Relaxed structures: Al2Se5

In Al2Se5, a fraction x of the Se atoms was replaced by Te. Every composition used one cell of 7 atoms with 5 of these sites, and the atoms and the lattice relaxed.

Al2Se5 (I4/m), relaxed in r2SCAN+D4 (our DFT code):
{"group": "I4/m", "cell": {"a": 7.324, "c": 6.383}, "sites": [["Al", "4d", 0, 0.5, 0.25], ["Se", "2a", 0, 0, 0], ["Se", "8h", 0.1708, 0.3219, 0]]}

Al2Te3Se2 (Cm), relaxed in r2SCAN (our DFT code):
{"group": "Cm", "cell": {"a": 11.092, "b": 6.78, "c": 7.874, "beta": 134.07}, "sites": [["Al", "4b", 0.0078, 0.2428, 0.5028], ["Se", "2a", 0.1554, 0, 0.4857], ["Se", "2a", 0.4934, 0.5, 0.9797], ["Te", "2a", 0.1828, 0.5, 0.8556], ["Te", "2a", 0.3249, 0, 0.151], ["Te", "2a", 0.3278, 0.5, 0.5224]]}

Al2Te3Se2 (Cm), relaxed in PBEsol (VASP):
{"group": "Cm", "cell": {"a": 10.612, "b": 6.747, "c": 7.51, "beta": 133.7}, "sites": [["Al", "4b", 0.0075, 0.2437, 0.5007], ["Se", "2a", 0.1718, 0, 0.4946], ["Se", "2a", 0.4999, 0.5, 0.9973], ["Te", "2a", 0.1775, 0.5, 0.8711], ["Te", "2a", 0.3127, 0.5, 0.5057], ["Te", "2a", 0.3231, 0, 0.1298]]}

Al2Te3Se2 (Cm), relaxed in LDA (our DFT code):
{"group": "Cm", "cell": {"a": 10.468, "b": 6.691, "c": 7.419, "beta": 133.58}, "sites": [["Al", "4b", 0.0076, 0.2441, 0.5008], ["Se", "2a", 0.0003, 0, 0.9984], ["Se", "2a", 0.1739, 0, 0.4966], ["Te", "2a", 0.1752, 0.5, 0.8718], ["Te", "2a", 0.3109, 0.5, 0.5032], ["Te", "2a", 0.3243, 0, 0.1285]]}

Al2Te3Se2 (Cm), relaxed in r2SCAN+D4 (our DFT code):
{"group": "Cm", "cell": {"a": 10.885, "b": 6.762, "c": 7.728, "beta": 133.88}, "sites": [["Al", "4b", 0.0078, 0.2431, 0.5023], ["Se", "2a", 0.162, 0, 0.4913], ["Se", "2a", 0.4953, 0.5, 0.9842], ["Te", "2a", 0.179, 0.5, 0.8599], ["Te", "2a", 0.3222, 0.5, 0.5155], ["Te", "2a", 0.3259, 0, 0.1446]]}

Al2Te4Se (I4/m), relaxed in PBEsol (VASP):
{"group": "I4/m", "cell": {"a": 7.694, "c": 6.882}, "sites": [["Al", "4d", 0, 0.5, 0.25], ["Se", "2a", 0, 0, 0], ["Te", "8h", 0.183, 0.6889, 0.5]]}

Al2Te5 (I4/m), relaxed in LDA (our DFT code):
{"group": "I4/m", "cell": {"a": 7.819, "c": 6.775}, "sites": [["Al", "4d", 0, 0.5, 0.25], ["Te", "2a", 0, 0, 0], ["Te", "8h", 0.1694, 0.6939, 0.5]]}

Al2Te5 (I4/m), relaxed in r2SCAN+D4 (our DFT code):
{"group": "I4/m", "cell": {"a": 8.084, "c": 6.881}, "sites": [["Al", "4d", 0, 0.5, 0.25], ["Te", "2a", 0, 0, 0], ["Te", "8h", 0.1704, 0.6804, 0.5]]}
